Relaxed structures from a DFT study of CH3CHC(O)CHCHCCH adsorbed on Mo(110)

They can include metastable forms and reference structures, such as a clean host or a free molecule. Learned potentials proposed many of the starting structures, and made any amorphous part.

A slab (C7H7Mo64O), relaxed in rev-vdW-DF2 with the first 32 atoms held:
79
Lattice="10.9074 0 0 -3.6358 10.2836 0 0 0 25" pbc="T T F"
Mo 0 0 6
Mo 2.727 0 6
Mo 5.454 0 6
Mo 8.181 0 6
Mo -0.909 2.571 6
Mo 1.818 2.571 6
Mo 4.545 2.571 6
Mo 7.272 2.571 6
Mo -1.818 5.142 6
Mo 0.909 5.142 6
Mo 3.636 5.142 6
Mo 6.363 5.142 6
Mo -2.727 7.713 6
Mo 0 7.713 6
Mo 2.727 7.713 6
Mo 5.454 7.713 6
Mo 0.909 1.285 8.226
Mo 3.636 1.285 8.226
Mo 6.363 1.285 8.226
Mo 9.089 1.285 8.226
Mo 0 3.856 8.226
Mo 2.727 3.856 8.226
Mo 5.454 3.856 8.226
Mo 8.181 3.856 8.226
Mo -0.909 6.427 8.226
Mo 1.818 6.427 8.226
Mo 4.545 6.427 8.226
Mo 7.272 6.427 8.226
Mo -1.818 8.998 8.226
Mo 0.909 8.998 8.226
Mo 3.636 8.998 8.226
Mo 6.363 8.998 8.226
Mo 0.919 5.163 10.407
Mo 8.174 7.705 10.445
Mo -0.922 10.268 10.418
Mo 5.435 0.01 10.481
Mo -0.905 2.564 10.5
Mo 1.818 2.566 10.483
Mo 4.55 2.577 10.489
Mo 7.267 2.574 10.51
Mo -1.814 5.129 10.473
Mo 6.377 5.136 10.468
Mo 3.658 5.155 10.453
Mo -0.008 7.717 10.451
Mo 2.725 7.724 10.456
Mo 5.452 7.712 10.465
Mo 4.532 10.28 10.455
Mo 7.256 10.279 10.458
Mo 0.909 1.135 12.648
Mo 2.719 3.952 12.592
Mo 4.545 6.428 12.595
Mo 7.244 6.397 12.604
Mo -0.912 6.453 12.585
Mo 1.823 6.485 12.56
Mo 6.341 8.943 12.576
Mo -1.835 8.981 12.581
Mo 0.906 8.989 12.612
Mo 3.627 9.023 12.607
Mo 3.56 1.221 12.681
Mo 6.406 1.278 12.667
Mo 9.091 1.295 12.658
Mo 5.392 3.825 12.742
Mo 8.187 3.895 12.674
Mo 0.021 3.952 12.677
C 3.827 2.834 14.136
C 5.072 2.108 14.196
O -0.3 1.603 14.341
C 2.547 2.358 14.632
C 1.386 3.326 14.637
C -0.001 2.904 14.664
C -1.086 3.849 14.771
H 8.847 3.31 14.862
H 5.372 1.686 15.172
H 1.581 4.253 15.19
H 2.533 1.558 15.389
H -1.818 5.759 15.475
H -0.057 5.602 15.588
C -1.004 5.052 15.696
H -1.101 4.742 16.752

A slab (C7H7Mo64O), relaxed in rev-vdW-DF2 with the first 32 atoms held:
79
Lattice="10.9074 0 0 -3.6358 10.2836 0 0 0 25" pbc="T T F"
Mo 0 0 6
Mo 2.727 0 6
Mo 5.454 0 6
Mo 8.181 0 6
Mo -0.909 2.571 6
Mo 1.818 2.571 6
Mo 4.545 2.571 6
Mo 7.272 2.571 6
Mo -1.818 5.142 6
Mo 0.909 5.142 6
Mo 3.636 5.142 6
Mo 6.363 5.142 6
Mo -2.727 7.713 6
Mo 0 7.713 6
Mo 2.727 7.713 6
Mo 5.454 7.713 6
Mo 0.909 1.285 8.226
Mo 3.636 1.285 8.226
Mo 6.363 1.285 8.226
Mo 9.089 1.285 8.226
Mo 0 3.856 8.226
Mo 2.727 3.856 8.226
Mo 5.454 3.856 8.226
Mo 8.181 3.856 8.226
Mo -0.909 6.427 8.226
Mo 1.818 6.427 8.226
Mo 4.545 6.427 8.226
Mo 7.272 6.427 8.226
Mo -1.818 8.998 8.226
Mo 0.909 8.998 8.226
Mo 3.636 8.998 8.226
Mo 6.363 8.998 8.226
Mo 0.014 0.015 10.422
Mo 1.825 2.576 10.449
Mo 6.34 5.128 10.449
Mo 9.08 5.121 10.412
Mo 2.742 0.002 10.463
Mo 5.463 0.005 10.453
Mo -0.902 2.569 10.453
Mo 4.547 2.571 10.465
Mo 7.272 2.561 10.457
Mo 3.618 5.146 10.463
Mo 0.902 5.155 10.468
Mo -2.726 7.717 10.484
Mo -0.003 7.715 10.504
Mo 2.726 7.71 10.509
Mo 5.449 7.707 10.483
Mo 4.559 10.275 10.481
Mo 0.926 1.304 12.585
Mo 3.66 1.336 12.583
Mo 6.369 1.268 12.611
Mo 9.093 1.298 12.615
Mo -0.003 3.832 12.584
Mo 8.178 3.801 12.568
Mo 2.75 3.879 12.599
Mo 5.448 3.859 12.593
Mo 7.289 6.337 12.588
Mo -0.935 6.338 12.677
Mo 1.833 6.388 12.679
Mo 4.621 6.467 12.722
Mo 0.897 8.998 12.665
Mo 3.581 9.023 12.653
Mo -1.817 9.145 12.66
Mo 6.436 9.064 12.679
C 6.139 7.448 14.125
C 4.898 8.181 14.184
O -0.634 8.657 14.388
C -2.343 6.936 14.617
C 7.418 7.913 14.625
H 2.331 6.336 14.725
C -0.953 7.363 14.693
C 0.076 6.39 14.887
H 8.37 6.012 15.178
H 4.597 8.595 15.164
H -0.283 5.441 15.296
C 1.464 6.764 15.329
H 1.61 7.85 15.398
H 7.439 8.711 15.384
H 1.679 6.311 16.312

A slab (C7H7Mo64O), relaxed in rev-vdW-DF2 with the first 32 atoms held:
79
Lattice="10.9074 0 0 -3.6358 10.2836 0 0 0 25" pbc="T T F"
Mo 0 0 6
Mo 2.727 0 6
Mo 5.454 0 6
Mo 8.181 0 6
Mo -0.909 2.571 6
Mo 1.818 2.571 6
Mo 4.545 2.571 6
Mo 7.272 2.571 6
Mo -1.818 5.142 6
Mo 0.909 5.142 6
Mo 3.636 5.142 6
Mo 6.363 5.142 6
Mo -2.727 7.713 6
Mo 0 7.713 6
Mo 2.727 7.713 6
Mo 5.454 7.713 6
Mo 0.909 1.285 8.226
Mo 3.636 1.285 8.226
Mo 6.363 1.285 8.226
Mo 9.089 1.285 8.226
Mo 0 3.856 8.226
Mo 2.727 3.856 8.226
Mo 5.454 3.856 8.226
Mo 8.181 3.856 8.226
Mo -0.909 6.427 8.226
Mo 1.818 6.427 8.226
Mo 4.545 6.427 8.226
Mo 7.272 6.427 8.226
Mo -1.818 8.998 8.226
Mo 0.909 8.998 8.226
Mo 3.636 8.998 8.226
Mo 6.363 8.998 8.226
Mo 0 0.025 10.439
Mo 7.268 2.548 10.448
Mo 3.623 5.126 10.446
Mo 6.339 5.122 10.449
Mo -2.71 7.739 10.431
Mo 0.025 7.725 10.431
Mo 2.738 0.003 10.465
Mo 1.808 2.572 10.484
Mo 4.541 2.566 10.47
Mo 9.981 2.581 10.492
Mo 0.9 5.146 10.492
Mo 9.081 5.144 10.47
Mo 2.747 7.703 10.491
Mo 5.452 7.702 10.463
Mo 1.83 10.274 10.463
Mo 4.568 10.276 10.492
Mo 0.925 1.325 12.58
Mo 3.652 1.279 12.605
Mo 6.363 1.28 12.575
Mo 8.176 3.837 12.645
Mo 2.717 3.874 12.615
Mo 5.434 3.876 12.586
Mo 1.822 6.396 12.615
Mo 7.245 6.394 12.576
Mo -1.783 9.006 12.56
Mo 0.928 8.961 12.606
Mo 3.565 8.967 12.645
Mo 6.446 9.042 12.65
Mo 9.09 1.239 12.689
Mo -0.019 3.855 12.71
Mo -0.885 6.43 12.661
Mo 4.557 6.405 12.7
C 8.487 5.713 14.146
C -1.356 4.773 14.244
O 4.75 7.963 14.307
C 7.176 7.782 14.712
C 5.94 8.538 14.718
H 8.286 1.484 14.801
C 7.338 6.33 14.788
C 6 9.986 14.812
H -2.854 8.378 15.016
H 10.603 0.034 15.204
H -0.982 4.5 15.245
C 8.487 0.521 15.353
H 6.636 5.736 15.384
H 3.902 10.248 15.355
H 8.713 0.858 16.38

A slab (C7H7Mo64O), relaxed in rev-vdW-DF2 with the first 32 atoms held:
79
Lattice="10.9074 0 0 -3.6358 10.2836 0 0 0 25" pbc="T T F"
Mo 0 0 6
Mo 2.727 0 6
Mo 5.454 0 6
Mo 8.181 0 6
Mo -0.909 2.571 6
Mo 1.818 2.571 6
Mo 4.545 2.571 6
Mo 7.272 2.571 6
Mo -1.818 5.142 6
Mo 0.909 5.142 6
Mo 3.636 5.142 6
Mo 6.363 5.142 6
Mo -2.727 7.713 6
Mo 0 7.713 6
Mo 2.727 7.713 6
Mo 5.454 7.713 6
Mo 0.909 1.285 8.226
Mo 3.636 1.285 8.226
Mo 6.363 1.285 8.226
Mo 9.089 1.285 8.226
Mo 0 3.856 8.226
Mo 2.727 3.856 8.226
Mo 5.454 3.856 8.226
Mo 8.181 3.856 8.226
Mo -0.909 6.427 8.226
Mo 1.818 6.427 8.226
Mo 4.545 6.427 8.226
Mo 7.272 6.427 8.226
Mo -1.818 8.998 8.226
Mo 0.909 8.998 8.226
Mo 3.636 8.998 8.226
Mo 6.363 8.998 8.226
Mo 2.722 0.003 10.447
Mo 8.171 0.013 10.45
Mo 1.832 2.593 10.442
Mo 7.271 2.577 10.424
Mo -1.793 5.135 10.447
Mo 1.81 10.278 10.437
Mo -0.883 2.564 10.485
Mo 4.548 2.568 10.458
Mo 0.915 5.146 10.455
Mo 3.628 5.141 10.467
Mo 6.358 5.141 10.46
Mo -0.016 7.716 10.474
Mo 2.724 7.703 10.475
Mo 5.44 7.689 10.476
Mo 8.166 7.72 10.488
Mo -3.623 10.279 10.495
Mo 3.656 1.252 12.578
Mo 6.365 1.273 12.601
Mo 8.951 1.297 12.625
Mo 2.783 3.921 12.569
Mo 5.489 3.855 12.585
Mo 8.171 3.856 12.596
Mo -0.824 6.33 12.604
Mo 1.867 6.421 12.621
Mo 7.406 6.351 12.65
Mo 0.879 8.978 12.612
Mo 3.516 9.031 12.596
Mo 1.046 1.302 12.665
Mo -0.025 3.793 12.667
Mo 4.649 6.524 12.697
Mo 6.202 9.098 12.68
Mo -1.809 8.89 12.773
C 6.159 7.39 14.147
C 7.435 8.06 14.094
O 9.844 0.378 14.307
C 0.179 0.839 14.682
C 0.397 2.284 14.71
H -0.579 2.813 14.807
C -2.507 8.743 14.928
C -2.424 10.176 14.981
H 5.686 7.253 15.132
H 2.466 2.446 15.418
H 2.083 0.291 15.504
H 1.527 3.941 15.526
C 1.465 2.848 15.637
H -1.838 8.178 15.584
H 1.23 2.628 16.695

A slab (C7H7Mo64O), relaxed in rev-vdW-DF2 with the first 32 atoms held:
79
Lattice="10.9074 0 0 -3.6358 10.2836 0 0 0 25" pbc="T T F"
Mo 0 0 6
Mo 2.727 0 6
Mo 5.454 0 6
Mo 8.181 0 6
Mo -0.909 2.571 6
Mo 1.818 2.571 6
Mo 4.545 2.571 6
Mo 7.272 2.571 6
Mo -1.818 5.142 6
Mo 0.909 5.142 6
Mo 3.636 5.142 6
Mo 6.363 5.142 6
Mo -2.727 7.713 6
Mo 0 7.713 6
Mo 2.727 7.713 6
Mo 5.454 7.713 6
Mo 0.909 1.285 8.226
Mo 3.636 1.285 8.226
Mo 6.363 1.285 8.226
Mo 9.089 1.285 8.226
Mo 0 3.856 8.226
Mo 2.727 3.856 8.226
Mo 5.454 3.856 8.226
Mo 8.181 3.856 8.226
Mo -0.909 6.427 8.226
Mo 1.818 6.427 8.226
Mo 4.545 6.427 8.226
Mo 7.272 6.427 8.226
Mo -1.818 8.998 8.226
Mo 0.909 8.998 8.226
Mo 3.636 8.998 8.226
Mo 6.363 8.998 8.226
Mo 0.903 5.146 10.446
Mo 3.629 5.135 10.439
Mo 0.009 7.74 10.445
Mo 5.456 7.717 10.429
Mo -3.606 10.272 10.448
Mo 2.737 0.002 10.456
Mo 5.448 -0.001 10.47
Mo 8.174 0 10.456
Mo 1.802 2.574 10.475
Mo 4.54 2.56 10.477
Mo 7.257 2.55 10.478
Mo 9.981 2.577 10.482
Mo -1.806 5.135 10.488
Mo 6.355 5.157 10.451
Mo -2.696 7.706 10.483
Mo 2.73 7.71 10.46
Mo 0.989 1.215 12.579
Mo 9.224 1.21 12.647
Mo 3.688 1.282 12.624
Mo 2.703 3.839 12.614
Mo 5.33 3.893 12.602
Mo 1.843 6.392 12.571
Mo 4.548 6.412 12.608
Mo 7.144 6.428 12.625
Mo 3.667 8.997 12.588
Mo 6.334 8.998 12.575
Mo 0.959 9.064 12.575
Mo 6.469 1.376 12.698
Mo 8.015 3.963 12.685
Mo -0.796 6.429 12.651
Mo -1.809 8.924 12.708
Mo 0.003 3.752 12.765
C 7.977 2.25 14.144
C 9.254 2.92 14.089
O 8.011 5.54 14.36
H -2.629 9.308 14.6
C -1.639 5.977 14.684
C -1.366 7.413 14.742
C -0.683 3.598 14.921
C -0.598 5.029 14.966
H 7.506 2.111 15.13
H -0.378 7.612 15.171
C -2.412 8.38 15.242
H 7.516 7.903 15.389
H 0.277 5.436 15.48
H -0.01 3.033 15.572
H -2.077 8.846 16.184
